Relaxed surfaces of Rh3Si7 (Im-3m)

Miller indices refer to the conventional cell with roughly a = 8.3 Å. A slab's termination, or an adsorbate's site, needn't be the most stable one. Unless it was free, the lattice is the bulk crystal's, which may come from another functional.

A (211) slab (24 Rh and 56 Si atoms), relaxed in r2SCAN with the first 36 atoms held:
80
Lattice="7.2234 0 0 0 11.7958 0 0 0 27.9606" pbc="T T F"
Si 6.019 1.474 11.426
Si 6.019 10.321 11.426
Rh 0.772 0 11.667
Si 3.218 0 11.688
Si 0.81 3.913 11.721
Rh 5.587 3.894 11.732
Si 0.81 7.883 11.721
Rh 5.587 7.902 11.732
Si 1.597 1.985 12.834
Rh 4.044 2.004 12.823
Si 1.597 9.811 12.834
Rh 4.044 9.792 12.823
Rh 1.636 5.898 12.889
Si 6.413 5.898 12.867
Si 3.612 4.423 13.129
Si 3.612 7.372 13.129
Si 4.839 0 13.98
Si 7.2 0 13.98
Si 6.019 2.949 13.98
Si 6.019 8.847 13.98
Si 1.204 4.423 14.832
Si 1.204 7.372 14.832
Rh 0.772 2.004 15.137
Si 3.218 1.985 15.126
Rh 3.18 5.898 15.072
Si 5.626 5.898 15.093
Rh 0.772 9.792 15.137
Si 3.218 9.811 15.126
Si 4.005 3.913 16.239
Rh 6.452 3.894 16.229
Si 4.005 7.883 16.239
Rh 6.452 7.902 16.229
Si 1.597 0 16.272
Rh 4.044 0 16.294
Si 6.019 1.474 16.534
Si 6.019 10.321 16.534
Si 2.543 0 7.43
Si 3.607 4.307 8.072
Si 3.607 7.489 8.072
Rh 5.35 5.898 8.359
Rh 3.204 1.985 8.453
Si 0.665 5.898 8.504
Rh 3.204 9.81 8.453
Si 5.52 1.947 8.564
Si 5.52 9.848 8.564
Si 6.42 3.985 9.382
Si 6.42 7.811 9.382
Si 3.995 0 9.493
Rh 6.405 0 9.524
Si 1.106 1.463 9.493
Rh 1.621 3.908 9.481
Rh 1.621 7.887 9.481
Si 1.106 10.333 9.493
Si 3.617 2.955 10.584
Si 2.391 5.898 10.556
Si 4.749 5.898 10.603
Si 3.617 8.841 10.584
Si 1.2 2.945 17.408
Si 0.06 5.898 17.355
Si 2.415 5.898 17.397
Si 1.2 8.851 17.408
Si 3.59 1.553 18.164
Si 3.59 10.243 18.164
Si 0.791 0 18.494
Rh 5.59 0 18.459
Rh 3.187 3.925 18.481
Rh 3.187 7.871 18.481
Si 5.644 3.969 18.577
Si 5.644 7.826 18.577
Si 4.19 5.898 19.517
Rh 1.652 1.941 19.583
Si 6.455 1.99 19.631
Rh 6.706 5.898 19.61
Si 6.455 9.806 19.631
Rh 1.652 9.855 19.583
Si 1.215 4.313 19.874
Si 1.215 7.483 19.874
Si 4.245 1.223 20.5
Si 4.245 10.573 20.5
Si 1.93 0 20.917

A (211) slab (24 Rh and 56 Si atoms), relaxed in r2SCAN:
80
Lattice="7.2234 0 0 0 11.7958 0 0 0 27.9606" pbc="T T F"
Si 6.783 0 7.116
Si 1.928 0 7.726
Si 3.579 4.292 8.114
Si 3.579 7.504 8.114
Si 5.52 1.828 8.189
Si 5.52 9.968 8.189
Rh 5.335 5.898 8.37
Rh 3.163 1.951 8.474
Rh 3.163 9.845 8.474
Si 0.573 5.898 8.593
Si 6.359 3.85 9.301
Si 6.359 7.946 9.301
Si 4.031 0 9.5
Rh 1.59 3.909 9.488
Rh 1.59 7.887 9.488
Rh 6.425 0 9.588
Si 1.096 1.531 9.653
Si 1.096 10.265 9.653
Si 3.634 2.943 10.568
Si 2.363 5.898 10.573
Si 4.736 5.898 10.603
Si 3.634 8.853 10.567
Si 6.026 1.501 11.426
Si 6.026 10.295 11.426
Rh 0.766 0 11.704
Si 3.18 0 11.715
Si 0.786 3.931 11.735
Rh 5.59 3.901 11.722
Si 0.786 7.865 11.735
Rh 5.59 7.895 11.722
Si 1.596 1.975 12.829
Rh 4.045 2.016 12.828
Si 1.596 9.821 12.829
Rh 4.045 9.78 12.828
Rh 1.63 5.898 12.909
Si 6.416 5.898 12.856
Si 3.612 4.424 13.114
Si 3.612 7.372 13.114
Si 4.83 0 13.969
Si 7.209 0 13.992
Si 6.019 2.958 13.98
Si 6.02 8.837 13.98
Si 1.204 4.424 14.847
Si 1.204 7.372 14.847
Rh 0.771 2.016 15.132
Si 3.22 1.974 15.131
Rh 3.186 5.898 15.052
Si 5.623 5.898 15.105
Rh 0.771 9.78 15.132
Si 3.22 9.821 15.131
Si 1.636 0 16.246
Si 4.03 3.931 16.226
Rh 6.449 3.901 16.239
Si 4.03 7.865 16.226
Rh 6.449 7.895 16.239
Rh 4.05 0 16.256
Si 6.013 1.501 16.534
Si 6.013 10.295 16.534
Si 1.182 2.943 17.393
Si 0.079 5.898 17.357
Si 2.453 5.898 17.388
Si 1.182 8.853 17.393
Si 3.72 1.531 18.308
Si 3.719 10.265 18.307
Rh 5.614 0 18.373
Si 0.785 0 18.461
Rh 3.225 3.908 18.473
Rh 3.225 7.887 18.473
Si 5.68 3.849 18.659
Si 5.68 7.946 18.66
Si 4.243 5.898 19.368
Rh 1.653 1.95 19.486
Rh 1.652 9.845 19.486
Rh 6.704 5.897 19.591
Si 6.519 1.828 19.771
Si 1.237 4.292 19.846
Si 1.236 7.504 19.846
Si 6.519 9.967 19.771
Si 2.887 0 20.235
Si 5.256 0 20.844

A (211) slab (24 Rh and 56 Si atoms), relaxed in r2SCAN with the first 28 atoms held:
80
Lattice="7.2234 0 0 0 11.7958 0 0 0 27.1093" pbc="T T F"
Si 6.019 1.474 11.426
Si 6.019 10.321 11.426
Rh 0.772 0 11.667
Si 3.218 0 11.688
Si 0.81 3.913 11.721
Rh 5.587 3.894 11.732
Si 0.81 7.883 11.721
Rh 5.587 7.902 11.732
Si 1.597 1.985 12.834
Rh 4.044 2.004 12.823
Si 1.597 9.811 12.834
Rh 4.044 9.792 12.823
Rh 1.636 5.898 12.889
Si 6.413 5.898 12.867
Si 3.612 4.423 13.129
Si 3.612 7.372 13.129
Si 4.839 0 13.98
Si 7.2 0 13.98
Si 6.019 2.949 13.98
Si 6.019 8.847 13.98
Si 1.204 4.423 14.832
Si 1.204 7.372 14.832
Rh 0.772 2.004 15.137
Si 3.218 1.985 15.126
Rh 3.18 5.898 15.072
Si 5.626 5.898 15.093
Rh 0.772 9.792 15.137
Si 3.218 9.811 15.126
Si 1.608 4.573 6.813
Si 1.608 7.223 6.813
Si 6.795 0 7.078
Si 1.914 0 7.767
Si 3.647 4.32 8.003
Si 3.647 7.476 8.003
Si 5.539 1.832 8.152
Si 5.539 9.964 8.152
Rh 3.176 1.953 8.435
Rh 5.401 5.898 8.443
Rh 3.176 9.843 8.435
Si 0.595 5.898 8.58
Si 6.38 3.833 9.291
Si 6.38 7.963 9.291
Si 4.051 0 9.463
Rh 1.62 3.893 9.489
Rh 1.62 7.903 9.489
Rh 6.438 0 9.552
Si 1.128 1.531 9.674
Si 1.128 10.265 9.674
Si 3.624 2.981 10.551
Si 2.379 5.898 10.581
Si 4.749 5.898 10.635
Si 3.624 8.815 10.551
Si 1.641 0 16.242
Si 4.029 3.913 16.248
Rh 6.46 3.909 16.222
Si 4.029 7.882 16.248
Rh 6.46 7.887 16.222
Rh 4.059 0 16.262
Si 6 1.491 16.548
Si 6 10.305 16.548
Si 1.224 2.941 17.383
Si 0.07 5.898 17.361
Si 2.43 5.898 17.397
Si 1.224 8.855 17.383
Rh 5.623 0 18.43
Si 3.674 1.428 18.437
Si 3.674 10.368 18.437
Si 0.865 0 18.481
Rh 3.211 3.917 18.487
Rh 3.211 7.879 18.487
Si 5.632 3.966 18.582
Si 5.632 7.83 18.582
Si 6.504 1.926 19.411
Si 4.179 5.898 19.417
Si 6.504 9.869 19.411
Rh 1.582 1.99 19.455
Rh 1.582 9.805 19.455
Rh 6.689 5.898 19.603
Si 1.202 4.287 19.889
Si 1.202 7.509 19.889

A (111) slab (30 Rh and 70 Si atoms), relaxed in r2SCAN:
100
Lattice="11.7958 0 0 5.8979 10.2154 0 0 0 26.4257" pbc="T T F"
Si 0 0 7.286
Rh 2.18 1.259 8.037
Rh 9.616 1.259 8.037
Rh 5.898 7.698 8.037
Si 4.678 0.879 8.164
Si 7.118 0.879 8.164
Si 3.1 3.612 8.164
Si 8.695 3.612 8.164
Si 4.32 5.725 8.164
Si 7.476 5.725 8.164
Si 11.796 4.555 8.36
Si 9.843 7.938 8.36
Si 13.749 7.938 8.36
Si 11.796 2.175 8.628
Si 7.781 9.128 8.628
Si 15.81 9.128 8.628
Rh 9.834 5.677 8.966
Rh 13.758 5.677 8.966
Rh 11.796 9.076 8.966
Si 11.796 6.81 9.724
Si 5.898 3.405 9.818
Si 2 1.155 10.321
Si 9.796 1.155 10.321
Si 5.898 7.906 10.321
Rh 5.898 1.109 10.44
Rh 3.909 4.553 10.44
Rh 7.886 4.553 10.44
Si 10.3 4.189 10.777
Si 13.291 4.189 10.777
Si 8.778 6.826 10.777
Si 14.814 6.826 10.777
Si 10.273 9.416 10.777
Si 13.319 9.416 10.777
Si 3.899 2.251 11.221
Si 7.897 2.251 11.221
Rh 11.796 2.277 11.174
Si 5.898 5.714 11.221
Rh 7.869 9.077 11.174
Rh 15.722 9.077 11.174
Si 0 0 12.018
Si 11.796 6.81 12.058
Si 5.898 1.126 12.848
Si 3.924 4.545 12.848
Si 7.871 4.545 12.848
Rh 11.796 4.452 12.767
Rh 9.754 7.989 12.767
Rh 13.838 7.989 12.767
Si 2.903 0 13.213
Si 8.893 0 13.213
Si 1.451 2.514 13.213
Si 10.344 2.514 13.213
Si 4.447 7.702 13.213
Si 7.349 7.702 13.213
Si 9.822 5.671 13.578
Si 13.769 5.671 13.578
Si 11.796 9.089 13.578
Rh 3.856 2.226 13.659
Rh 7.94 2.226 13.659
Rh 5.898 5.763 13.659
Si 0 0 14.407
Si 5.898 3.405 14.368
Si 11.796 4.502 15.205
Si 9.797 7.965 15.205
Si 13.795 7.965 15.205
Rh 1.972 1.138 15.251
Rh 9.824 1.138 15.251
Rh 5.898 7.939 15.251
Si 4.375 0.799 15.649
Si 7.421 0.799 15.649
Si 2.88 3.389 15.649
Si 8.916 3.389 15.649
Si 4.402 6.027 15.649
Si 7.393 6.027 15.649
Rh 9.807 5.662 15.986
Rh 13.784 5.662 15.986
Rh 11.796 9.106 15.986
Si 11.796 2.31 16.105
Si 7.898 9.061 16.105
Si 15.693 9.061 16.105
Si 11.796 6.81 16.608
Si 5.898 3.405 16.702
Rh 5.898 1.14 17.46
Rh 3.936 4.538 17.46
Rh 7.86 4.538 17.46
Si 1.883 1.087 17.798
Si 9.912 1.087 17.798
Si 5.898 8.041 17.798
Si 3.945 2.277 18.066
Si 7.851 2.277 18.066
Si 5.898 5.661 18.066
Si 10.218 4.491 18.262
Si 13.374 4.491 18.262
Si 8.998 6.604 18.262
Si 14.593 6.604 18.262
Si 10.576 9.336 18.262
Si 13.016 9.336 18.262
Rh 11.796 2.517 18.389
Rh 8.078 8.957 18.389
Rh 15.514 8.957 18.389
Si 0 0 19.14

A (110) slab (24 Rh and 56 Si atoms), relaxed in r2SCAN:
80
Lattice="8.3409 0 0 0 11.7958 0 0 0 26.1358" pbc="T T F"
Si 6.256 2.949 7.419
Si 6.256 8.847 7.419
Si 2.838 0 8.205
Rh 4.315 2.039 8.159
Rh 8.196 3.859 8.159
Si 1.333 5.898 8.205
Rh 8.196 7.937 8.159
Rh 4.315 9.756 8.159
Si 5.479 0 8.336
Si 0.062 1.18 8.32
Si 4.109 4.718 8.32
Si 7.033 5.898 8.336
Si 4.109 7.078 8.32
Si 0.062 10.616 8.32
Si 2.78 1.967 10.041
Si 1.39 3.93 10.041
Si 1.39 7.865 10.041
Si 2.78 9.828 10.041
Rh 1.339 0 10.199
Rh 7 0 10.171
Si 5.573 1.982 10.158
Si 6.938 3.915 10.158
Rh 2.832 5.898 10.199
Rh 5.512 5.898 10.171
Si 6.938 7.88 10.158
Si 5.573 9.813 10.158
Si 0.009 1.513 11.556
Si 4.162 4.385 11.556
Si 4.162 7.411 11.556
Si 0.009 10.283 11.556
Si 2.782 0 12.105
Si 5.561 0 12.117
Rh 4.162 2.004 12.118
Rh 0.008 3.894 12.118
Si 1.389 5.898 12.105
Si 6.951 5.898 12.117
Rh 0.008 7.902 12.118
Rh 4.162 9.792 12.118
Si 2.085 2.949 13.051
Si 6.256 2.949 13.085
Si 2.085 8.847 13.051
Si 6.256 8.847 13.085
Si 1.39 0 14.018
Si 6.952 0 14.031
Rh 8.333 2.004 14.018
Rh 4.179 3.894 14.018
Si 2.78 5.898 14.018
Si 5.559 5.898 14.031
Rh 4.179 7.902 14.018
Rh 8.333 9.792 14.018
Si 4.179 1.513 14.579
Si 8.332 4.385 14.579
Si 8.332 7.411 14.579
Si 4.179 10.283 14.579
Rh 5.509 0 15.937
Rh 7.002 5.898 15.937
Rh 2.829 0 15.964
Si 1.403 1.982 15.978
Si 2.768 3.915 15.978
Rh 1.341 5.898 15.964
Si 2.768 7.88 15.978
Si 1.403 9.813 15.978
Si 6.951 1.967 16.094
Si 5.561 3.93 16.094
Si 5.561 7.865 16.094
Si 6.951 9.828 16.094
Si 1.308 0 17.799
Si 4.232 1.18 17.816
Si 8.279 4.718 17.816
Si 2.862 5.898 17.799
Si 8.279 7.078 17.816
Si 4.232 10.616 17.816
Si 7.008 0 17.93
Si 5.503 5.898 17.93
Rh 0.144 2.039 17.977
Rh 4.026 3.859 17.977
Rh 4.026 7.937 17.977
Rh 0.144 9.756 17.977
Si 2.085 2.949 18.717
Si 2.085 8.847 18.717

A (321) slab (30 Rh and 70 Si atoms), relaxed in r2SCAN with the first 36 atoms held:
100
Lattice="7.2234 0 0 -2.4078 18.0183 0 0 0 26.2146" pbc="T T F"
Si 5.626 0.446 11.628
Rh 3.18 0.462 11.643
Rh -0.772 12.482 11.6
Si 4.005 12.462 11.607
Si 3.612 2.896 11.8
Si 1.204 7.4 11.8
Si 0.81 4.294 12.335
Rh 5.587 4.298 12.314
Si 3.612 5.792 12.357
Si 0.023 10.296 12.357
Si 2.384 10.296 12.357
Si -1.204 14.801 12.357
Si 1.597 16.298 12.379
Rh 4.044 16.294 12.4
Si 1.204 13.192 12.914
Si -1.204 17.697 12.914
Rh 1.636 2.112 13.072
Si 6.413 2.128 13.086
Rh 3.18 8.11 13.114
Si 5.626 8.13 13.107
Rh 1.636 6.047 13.829
Si 6.413 6.027 13.836
Si -1.597 12.029 13.858
Rh 3.18 12.045 13.872
Si 3.612 0.965 14.029
Si 3.612 14.479 14.029
Rh -1.636 15.882 14.543
Si 2.431 3.861 14.586
Si 4.792 3.861 14.586
Si 1.204 8.366 14.586
Rh -0.772 9.859 14.629
Si 4.005 9.863 14.608
Si 0.81 15.877 14.565
Si 3.612 17.375 14.586
Si 3.612 6.757 15.144
Si 1.204 11.261 15.144
Si 0.611 13.326 7.096
Si 2.91 13.367 7.165
Rh -1.694 13.132 7.344
Si -1.073 15.484 7.373
Si 1.198 0.717 7.998
Rh 0.547 17.131 7.955
Si 0.153 5.055 8.108
Si -0.74 11.069 8.052
Rh 1.575 11.339 8.056
Si 4.057 11.408 8.084
Si 3.039 17.143 8.054
Si -0.766 8.652 8.404
Si 1.553 15.047 8.636
Rh 4.031 15.024 8.594
Rh 0.815 2.947 8.787
Si 3.126 2.957 8.923
Si 4.013 0.801 9.33
Rh 6.438 0.868 9.422
Rh 0.806 6.881 9.429
Si 1.396 9.227 9.427
Si 3.134 6.807 9.626
Si -1.287 13.814 9.574
Si 5.926 3.259 9.907
Si 1.26 12.277 10.126
Si 4.776 16.731 10.109
Si 1.591 4.729 10.171
Rh 4.008 4.713 10.199
Rh 3.154 10.699 10.171
Si 5.562 10.66 10.239
Si -0.088 16.739 10.171
Si 5.988 6.085 10.521
Si 1.196 1.594 10.712
Si 3.2 14.576 10.827
Rh -0.728 8.531 10.888
Si 4.066 8.596 10.855
Rh 0.754 14.567 10.9
Si -0.81 13.744 15.239
Rh 5.581 1.684 15.294
Rh 1.61 13.693 15.258
Si 0.818 1.669 15.42
Rh 5.617 5.602 16.044
Rh 1.614 17.571 15.995
Si 0.852 5.656 16.209
Si -0.761 17.524 16.163
Si 6.132 7.989 16.324
Si 3.578 12.691 16.334
Si 6.615 3.488 16.553
Si 3.595 1.851 16.71
Rh 0.816 9.495 16.702
Rh 1.86 3.467 16.78
Si 3.208 9.465 16.767
Si -1.076 11.037 16.842
Si 2.004 15.299 16.997
Si 5.109 15.657 16.952
Si 3.619 5.009 17.335
Rh 4.07 7.367 17.407
Rh -1.588 13.362 17.354
Si 0.75 13.285 17.585
Si 1.713 7.425 17.702
Si 3.326 17.095 17.726
Rh 4.118 11.138 18.077
Si 1.759 11.079 18.345
Si 5.36 9.141 18.501
Si 0.493 9.056 19.127

A (211) slab (18 Rh and 42 Si atoms), relaxed in r2SCAN:
60
Lattice="7.2234 0 0 0 11.7958 0 0 0 24.5554" pbc="T T F"
Si 6.78 0 7.117
Si 1.924 0 7.745
Si 3.582 4.295 8.116
Si 3.583 7.5 8.117
Si 5.519 1.826 8.189
Si 5.519 9.969 8.189
Rh 5.347 5.897 8.366
Rh 3.165 1.951 8.473
Rh 3.165 9.844 8.474
Si 0.578 5.898 8.611
Si 6.365 3.85 9.308
Si 6.365 7.946 9.308
Si 4.023 0 9.511
Rh 1.598 3.906 9.48
Rh 1.598 7.889 9.48
Rh 6.414 0 9.584
Si 1.095 1.532 9.653
Si 1.095 10.263 9.653
Si 3.631 2.933 10.584
Si 2.373 5.898 10.57
Si 4.749 5.898 10.603
Si 3.631 8.863 10.584
Si 6.014 1.496 11.44
Si 6.014 10.3 11.44
Rh 0.762 0 11.676
Si 3.172 0 11.731
Si 0.796 3.937 11.739
Rh 5.593 3.891 11.709
Si 0.796 7.859 11.739
Rh 5.593 7.905 11.709
Si 1.611 1.961 12.816
Rh 4.038 2.007 12.847
Si 6.459 5.898 12.824
Si 1.612 9.835 12.816
Rh 4.038 9.789 12.847
Rh 1.645 5.898 12.88
Si 3.617 4.402 13.116
Si 3.617 7.394 13.116
Si 0.035 0 13.986
Si 4.882 0 13.952
Si 6 2.965 13.972
Si 6 8.831 13.972
Si 1.313 4.366 14.902
Si 1.313 7.43 14.902
Rh 3.217 5.898 14.972
Si 5.608 5.898 15.045
Rh 0.81 1.992 15.075
Rh 0.81 9.805 15.075
Si 3.266 2.048 15.248
Si 3.267 9.748 15.248
Si 1.83 0 15.945
Rh 6.466 3.947 16.082
Rh 6.466 7.849 16.082
Rh 4.285 0 16.189
Si 6.049 1.603 16.439
Si 4.112 4.072 16.366
Si 4.112 7.725 16.366
Si 6.049 10.194 16.439
Si 0.484 5.898 16.81
Si 2.851 5.898 17.439

A (211) slab with H added as an adsorbate (1 H, 18 Rh and 42 Si atoms), relaxed in r2SCAN with the first 30 atoms held:
61
Lattice="7.2234 0 0 0 11.7958 0 0 0 24.5554" pbc="T T F"
Si 6.78 0 5.867
Si 1.924 0 6.495
Si 5.519 1.826 6.939
Si 3.582 4.295 6.866
Si 3.583 7.5 6.867
Si 5.519 9.969 6.939
Rh 5.347 5.897 7.116
Rh 3.165 1.951 7.223
Rh 3.165 9.844 7.224
Si 0.578 5.898 7.361
Si 6.365 3.85 8.058
Si 6.365 7.946 8.058
Rh 1.598 3.906 8.23
Rh 1.598 7.889 8.23
Si 4.023 0 8.261
Rh 6.414 0 8.334
Si 1.095 1.532 8.403
Si 1.095 10.263 8.403
Si 3.631 2.933 9.334
Si 2.373 5.898 9.32
Si 3.631 8.863 9.334
Si 4.749 5.898 9.353
Si 6.014 1.496 10.19
Si 6.014 10.3 10.19
Rh 0.762 0 10.426
Si 3.172 0 10.481
Si 0.796 3.937 10.489
Rh 5.593 3.891 10.459
Si 0.796 7.859 10.489
Rh 5.593 7.905 10.459
Si 1.629 1.961 11.542
Si 1.629 9.834 11.542
Rh 4.045 2.001 11.614
Rh 1.661 5.898 11.627
Si 6.47 5.898 11.575
Rh 4.045 9.795 11.614
Si 3.63 4.402 11.877
Si 3.63 7.393 11.877
Si 0.053 0 12.746
Si 4.91 0 12.698
Si 6.014 2.976 12.718
Si 6.014 8.82 12.718
Si 1.334 4.353 13.609
Si 1.334 7.443 13.609
Rh 3.223 5.898 13.735
Rh 0.831 2.006 13.784
Si 5.621 5.898 13.798
Rh 0.831 9.79 13.784
Si 3.263 2.027 14.038
Si 3.263 9.769 14.038
Si 1.847 0 14.781
Rh 6.491 3.961 14.829
Rh 6.492 7.835 14.829
Rh 4.371 0 14.94
Si 4.137 4.062 15.115
Si 4.138 7.733 15.115
Si 6.125 1.605 15.158
Si 6.125 10.19 15.158
Si 0.599 5.898 15.482
Si 2.927 5.898 16.217
H 1.667 0 16.267

A (211) slab with H added as an adsorbate (1 H, 18 Rh and 42 Si atoms), relaxed in r2SCAN with the first 30 atoms held:
61
Lattice="7.2234 0 0 0 11.7958 0 0 0 24.5554" pbc="T T F"
Si 6.78 0 5.867
Si 1.924 0 6.495
Si 5.519 1.826 6.939
Si 3.582 4.295 6.866
Si 3.583 7.5 6.867
Si 5.519 9.969 6.939
Rh 5.347 5.897 7.116
Rh 3.165 1.951 7.223
Rh 3.165 9.844 7.224
Si 0.578 5.898 7.361
Si 6.365 3.85 8.058
Si 6.365 7.946 8.058
Rh 1.598 3.906 8.23
Rh 1.598 7.889 8.23
Si 4.023 0 8.261
Rh 6.414 0 8.334
Si 1.095 1.532 8.403
Si 1.095 10.263 8.403
Si 3.631 2.933 9.334
Si 2.373 5.898 9.32
Si 3.631 8.863 9.334
Si 4.749 5.898 9.353
Si 6.014 1.496 10.19
Si 6.014 10.3 10.19
Rh 0.762 0 10.426
Si 3.172 0 10.481
Si 0.796 3.937 10.489
Rh 5.593 3.891 10.459
Si 0.796 7.859 10.489
Rh 5.593 7.905 10.459
Si 1.608 1.967 11.568
Rh 4.046 2.009 11.609
Rh 1.632 5.894 11.627
Si 6.456 5.899 11.572
Si 1.608 9.829 11.572
Rh 4.037 9.79 11.593
Si 3.606 4.398 11.86
Si 3.615 7.401 11.854
Si 6.033 2.968 12.73
Si 5.994 8.822 12.731
Si 0.022 11.787 12.729
Si 4.877 11.789 12.703
Si 1.302 7.41 13.633
Si 1.292 4.397 13.692
Rh 3.229 5.907 13.69
Rh 0.801 1.98 13.824
Si 5.609 5.892 13.776
Rh 0.801 9.791 13.825
Si 3.246 2.017 13.998
Si 3.269 9.724 14.006
Si 1.807 11.779 14.697
Rh 6.483 7.811 14.847
Rh 6.42 3.946 14.856
Rh 4.286 11.774 14.944
Si 4.053 4.049 15.064
Si 4.108 7.689 15.145
Si 6.042 1.57 15.162
Si 6.025 10.137 15.21
Si 0.426 5.892 15.692
Si 2.82 5.85 16.149
H 6.868 4.702 16.494

A (211) slab with CO added as an adsorbate (1 C, 1 O, 18 Rh and 42 Si atoms), relaxed in r2SCAN with the first 30 atoms held:
62
Lattice="7.2234 0 0 0 11.7958 0 0 0 24.5554" pbc="T T F"
Si 6.78 0 5.867
Si 1.924 0 6.495
Si 5.519 1.826 6.939
Si 3.582 4.295 6.866
Si 3.583 7.5 6.867
Si 5.519 9.969 6.939
Rh 5.347 5.897 7.116
Rh 3.165 1.951 7.223
Rh 3.165 9.844 7.224
Si 0.578 5.898 7.361
Si 6.365 3.85 8.058
Si 6.365 7.946 8.058
Rh 1.598 3.906 8.23
Rh 1.598 7.889 8.23
Si 4.023 0 8.261
Rh 6.414 0 8.334
Si 1.095 1.532 8.403
Si 1.095 10.263 8.403
Si 3.631 2.933 9.334
Si 2.373 5.898 9.32
Si 3.631 8.863 9.334
Si 4.749 5.898 9.353
Si 6.014 1.496 10.19
Si 6.014 10.3 10.19
Rh 0.762 0 10.426
Si 3.172 0 10.481
Si 0.796 3.937 10.489
Rh 5.593 3.891 10.459
Si 0.796 7.859 10.489
Rh 5.593 7.905 10.459
Si 1.621 1.964 11.547
Si 1.622 9.832 11.547
Rh 4.044 2.005 11.607
Rh 1.654 5.898 11.632
Si 6.467 5.898 11.57
Rh 4.044 9.79 11.607
Si 3.621 4.402 11.873
Si 3.621 7.392 11.872
Si 0.012 0 12.713
Si 6.016 2.957 12.719
Si 6.017 8.838 12.718
Si 4.858 0 12.757
Si 1.323 4.371 13.643
Si 1.323 7.424 13.643
Rh 3.231 5.897 13.731
Rh 0.837 1.982 13.809
Si 5.623 5.897 13.784
Rh 0.837 9.813 13.809
Si 3.288 2.064 14.014
Si 3.288 9.73 14.014
Si 1.816 0 14.646
Rh 6.489 3.954 14.831
Rh 6.489 7.841 14.83
Si 4.138 4.081 15.135
Si 4.138 7.713 15.135
Rh 4.29 11.794 15.129
Si 6.078 1.644 15.187
Si 6.079 10.15 15.188
Si 0.51 5.897 15.582
Si 2.869 5.897 16.21
C 3.898 11.786 17.034
O 3.676 11.781 18.153

A (211) slab with CO added as an adsorbate (1 C, 1 O, 18 Rh and 42 Si atoms), relaxed in r2SCAN with the first 30 atoms held:
62
Lattice="7.2234 0 0 0 11.7958 0 0 0 24.5554" pbc="T T F"
Si 6.78 0 5.867
Si 1.924 0 6.495
Si 5.519 1.826 6.939
Si 3.582 4.295 6.866
Si 3.583 7.5 6.867
Si 5.519 9.969 6.939
Rh 5.347 5.897 7.116
Rh 3.165 1.951 7.223
Rh 3.165 9.844 7.224
Si 0.578 5.898 7.361
Si 6.365 3.85 8.058
Si 6.365 7.946 8.058
Rh 1.598 3.906 8.23
Rh 1.598 7.889 8.23
Si 4.023 0 8.261
Rh 6.414 0 8.334
Si 1.095 1.532 8.403
Si 1.095 10.263 8.403
Si 3.631 2.933 9.334
Si 2.373 5.898 9.32
Si 3.631 8.863 9.334
Si 4.749 5.898 9.353
Si 6.014 1.496 10.19
Si 6.014 10.3 10.19
Rh 0.762 0 10.426
Si 3.172 0 10.481
Si 0.796 3.937 10.489
Rh 5.593 3.891 10.459
Si 0.796 7.859 10.489
Rh 5.593 7.905 10.459
Si 1.605 1.97 11.576
Rh 4.041 2.006 11.601
Rh 1.628 5.899 11.632
Si 6.457 5.891 11.579
Si 1.609 9.831 11.568
Rh 4.041 9.792 11.594
Si 3.606 4.394 11.863
Si 3.617 7.405 11.862
Si 0.02 0.006 12.732
Si 6.023 2.968 12.717
Si 6.007 8.83 12.724
Si 4.874 11.79 12.704
Si 1.311 7.426 13.634
Rh 3.24 5.903 13.685
Rh 0.777 2.011 13.826
Si 1.279 4.434 13.755
Si 5.624 5.891 13.788
Rh 0.798 9.807 13.819
Si 3.229 2.008 13.98
Si 3.256 9.732 14.005
Si 1.794 11.794 14.717
Rh 6.473 7.833 14.832
Rh 6.421 3.946 14.936
Rh 4.277 11.78 14.941
Si 4.037 4.036 15.043
Si 4.104 7.694 15.127
Si 6.025 1.577 15.187
Si 6.025 10.163 15.198
Si 0.456 5.984 15.765
Si 2.856 5.837 16.157
C 6.582 4.786 16.844
O 6.199 4.558 17.923

A (111) slab (24 Rh and 56 Si atoms), relaxed in r2SCAN:
80
Lattice="11.7958 0 0 5.8979 10.2154 0 0 0 24.0179" pbc="T T F"
Si 0 0 7.32
Rh 2.168 1.252 8.051
Rh 9.628 1.252 8.051
Rh 5.898 7.712 8.051
Si 4.654 0.846 8.184
Si 7.142 0.846 8.184
Si 3.059 3.608 8.184
Si 8.736 3.608 8.184
Si 4.303 5.762 8.184
Si 7.493 5.762 8.184
Si 11.796 4.559 8.358
Si 9.846 7.936 8.358
Si 13.745 7.936 8.358
Si 11.796 2.184 8.647
Si 7.789 9.123 8.647
Si 15.802 9.123 8.647
Rh 9.844 5.684 8.967
Rh 13.747 5.684 8.967
Rh 11.796 9.064 8.967
Si 5.898 3.405 9.833
Si 11.796 6.81 9.77
Si 1.995 1.152 10.345
Si 9.8 1.152 10.345
Si 5.898 7.911 10.345
Rh 5.898 1.1 10.417
Rh 3.902 4.558 10.417
Rh 7.894 4.558 10.417
Si 10.308 4.214 10.8
Si 13.283 4.214 10.8
Si 8.804 6.82 10.8
Si 14.788 6.82 10.8
Si 10.291 9.397 10.8
Si 13.301 9.397 10.8
Si 3.904 2.254 11.193
Si 7.892 2.254 11.193
Rh 11.796 2.321 11.179
Si 5.898 5.707 11.193
Rh 7.908 9.055 11.179
Rh 15.684 9.055 11.179
Si 0 0 11.91
Si 11.796 6.81 12.107
Si 5.898 1.103 12.825
Rh 11.796 4.489 12.839
Si 3.904 4.556 12.825
Si 7.892 4.556 12.825
Rh 9.786 7.971 12.839
Rh 13.806 7.971 12.839
Si 10.308 2.596 13.218
Si 13.283 2.596 13.218
Si 7.403 7.629 13.218
Si 16.189 7.629 13.218
Si 8.89 10.205 13.218
Si 14.701 10.205 13.218
Rh 3.902 2.253 13.601
Rh 7.894 2.253 13.601
Rh 5.898 5.71 13.601
Si 9.8 5.658 13.673
Si 13.791 5.658 13.673
Si 11.796 9.114 13.673
Si 0 0 14.248
Si 5.898 3.405 14.185
Rh 1.951 1.127 15.051
Rh 9.844 1.127 15.051
Rh 5.898 7.962 15.051
Si 11.796 4.626 15.371
Si 9.904 7.902 15.371
Si 13.687 7.902 15.371
Si 11.796 2.251 15.66
Si 7.847 9.09 15.66
Si 15.744 9.09 15.66
Si 4.303 1.048 15.834
Si 7.493 1.048 15.834
Si 3.059 3.202 15.834
Si 8.736 3.202 15.834
Si 4.654 5.965 15.834
Si 7.142 5.965 15.834
Rh 9.628 5.559 15.966
Rh 13.964 5.559 15.966
Rh 11.796 9.314 15.966
Si 11.796 6.81 16.697
